Relaxed structures: I4/mmm In(110) on Pm-3m RuAl(100)

4 cells of In(110) on 5 of RuAl(100), with [1-1-1] along [012]; the film is strained by +0.7% and −0.2% in the plane and −0.2% along its normal. The learned potential PET-MAD placed the film on the substrate, for up to three pairs of terminations. DFT then relaxed up to 6 Å on each side of the interface, with the rest of the substrate held and the rest of the film rigid, and the same atoms of each slab alone.

The interface (Al20In20Ru20), relaxed in r2SCAN+rVV10:
60
Lattice="2.9786 5.9573 0 -5.9573 2.9786 0 0 0 34.56" pbc="T T F"
Al -1.488 1.491 6.552
Al -4.467 4.469 6.552
Al -1.488 4.469 6.552
Al 1.49 4.469 6.552
Al -1.488 7.448 6.552
Ru -2.978 2.977 7.818
Ru 0.001 2.977 7.818
Ru -2.978 5.956 7.818
Ru 0.001 5.956 7.818
Ru -2.978 8.934 7.818
Al -1.488 1.489 9.376
Al -4.467 4.468 9.376
Al -1.488 4.468 9.376
Al 1.491 4.468 9.376
Al -1.488 7.446 9.376
Ru 0 0 10.825
Ru -2.978 2.978 10.825
Ru 0 2.978 10.825
Ru -2.978 5.957 10.825
Ru 0 5.957 10.825
Al -1.491 1.49 12.309
Al -4.467 4.466 12.311
Al -1.489 4.469 12.311
Al 1.492 4.466 12.309
Al -1.488 7.446 12.31
Ru -0.003 0.001 13.787
Ru -2.971 2.984 13.794
Ru 0.001 2.978 13.79
Ru -2.985 5.95 13.793
Ru 0.004 5.954 13.788
Al -1.491 7.445 15.219
Al -1.442 1.476 15.274
Al -1.491 4.445 15.29
Al -4.463 4.488 15.287
Al 1.446 4.482 15.276
Ru -3.011 2.914 16.72
Ru -2.95 6.014 16.715
Ru -0.038 6.029 16.733
Ru -2.933 8.869 16.735
Ru 0.002 2.975 16.786
In -1.572 1.511 18.529
In -4.462 4.325 18.503
In 1.58 4.447 18.521
In -1.487 4.609 18.488
In -0.253 6.578 20.935
In -2.849 8.538 20.963
In -1.63 3.561 21.231
In -4.389 5.583 21.198
In -0.779 1.574 23.449
In -3.757 3.063 23.449
In 0.711 4.553 23.449
In -2.268 6.042 23.449
In -1.522 3.803 25.779
In -4.501 5.292 25.779
In -0.033 6.782 25.779
In -3.012 8.271 25.779
In -0.778 1.573 28.109
In -3.756 3.062 28.109
In 0.712 4.551 28.109
In -2.267 6.041 28.109

The strained slab of I4/mmm In(110) alone (In20), relaxed in r2SCAN+rVV10:
20
Lattice="2.9786 5.9573 0 -5.9573 2.9786 0 0 0 22.4" pbc="T T F"
In -0.796 1.531 6.46
In -3.773 3.027 6.461
In 0.683 4.513 6.458
In -2.295 6.01 6.463
In -1.537 3.779 8.82
In -4.52 5.263 8.821
In -0.044 6.755 8.819
In -3.027 8.239 8.82
In -0.748 1.572 11.202
In -3.727 3.061 11.202
In 0.741 4.55 11.202
In -2.238 6.04 11.202
In -1.492 3.8 13.532
In -4.471 5.29 13.532
In -0.003 6.779 13.532
In -2.981 8.268 13.532
In -0.747 1.57 15.863
In -3.726 3.06 15.863
In 0.742 4.549 15.863
In -2.237 6.038 15.863
